Relaxed surfaces of In2TeSe4 (I4/m)

Miller indices refer to the conventional cell with roughly a = 7.8 Å, c = 7.1 Å. A slab's termination, or an adsorbate's site, needn't be the most stable one. Unless it was free, the lattice is the bulk crystal's, which may come from another functional.

A (110) slab (16 In, 32 Se and 8 Te atoms), relaxed in r2SCAN+rVV10 with the first 22 atoms held:
56
Lattice="6.9651 0 0 0 10.6999 0 0 0 35.7399" pbc="T T F"
Se 3.483 4.631 15.127
Se 0 9.981 15.127
In 1.741 2.675 15.195
In 5.224 2.675 15.195
In 1.741 8.025 15.195
In 5.224 8.025 15.195
Se 3.483 0.719 15.263
Se 0 6.069 15.263
Se 0 2.743 17.151
Se 3.483 8.093 17.151
Te 0 0 17.87
Te 3.483 5.35 17.87
Se 3.483 2.607 18.589
Se 0 7.957 18.589
In 1.741 2.675 20.545
In 5.224 2.675 20.545
Se 0 4.631 20.477
In 1.741 8.025 20.545
In 5.224 8.025 20.545
Se 3.483 9.981 20.477
Se 0 0.719 20.613
Se 3.483 6.069 20.613
Te 0 10.669 7.587
Se 3.483 2.576 7.811
Se 0 8.154 7.969
Se 3.483 6.043 9.64
In 1.841 2.814 9.741
In 5.124 2.814 9.741
Se 0 4.671 9.753
Se 3.483 9.962 9.796
Se 0 0.827 9.996
In 1.815 7.937 9.965
In 5.15 7.937 9.965
Se 3.483 2.77 11.803
Se 0 8.103 11.833
Te 3.483 0.042 12.489
Te 0 5.352 12.559
Se 0 2.612 13.23
Se 3.483 7.964 13.25
Se 3.483 2.738 22.509
Se 0 8.086 22.49
Te 3.483 10.698 23.181
Te 0 5.308 23.251
Se 0 2.58 23.937
Se 3.483 7.947 23.907
Se 3.483 4.523 25.744
In 1.667 8.113 25.775
In 5.298 8.113 25.775
Se 0 6.088 25.944
Se 3.483 0.679 25.987
In 1.641 2.536 25.999
In 5.324 2.536 25.999
Se 0 10.007 26.099
Se 3.483 7.896 27.771
Se 0 2.774 27.929
Te 3.483 5.381 28.153

A (100) slab (12 In, 24 Se and 6 Te atoms), relaxed in r2SCAN+rVV10 with the first 14 atoms held:
42
Lattice="6.9651 0 0 0 7.566 0 0 0 36.117" pbc="T T F"
Se 3.483 6.231 14.736
Se 0 1.431 14.832
In 1.741 0 16.167
In 5.224 0 16.167
Te 3.483 3.783 16.167
Se 0 6.135 17.502
Se 3.483 1.335 17.598
Se 0 2.448 18.519
Se 3.483 5.214 18.615
Te 0 0 19.95
In 1.741 3.783 19.95
In 5.224 3.783 19.95
Se 3.483 2.352 21.285
Se 0 5.118 21.381
Se 0 1.434 7.15
Se 3.483 6.237 7.276
In 1.693 0.134 8.53
In 5.272 0.134 8.53
Te 3.483 3.904 8.784
Se 0 6.176 9.915
Se 3.483 1.333 10.066
Se 0 2.449 10.922
Se 3.483 5.173 11.027
Te 0 7.546 12.304
In 1.71 3.722 12.413
In 5.255 3.722 12.413
Se 3.483 2.335 13.727
Se 0 5.124 13.806
Se 3.483 6.225 22.311
Se 0 1.448 22.39
In 1.772 0.061 23.704
In 5.193 0.061 23.704
Te 3.483 3.803 23.813
Se 0 6.176 25.09
Se 3.483 1.334 25.195
Se 0 2.45 26.051
Se 3.483 5.173 26.202
Te 0 7.445 27.333
In 1.789 3.649 27.587
In 5.176 3.649 27.587
Se 0 5.112 28.841
Se 3.483 2.349 28.967
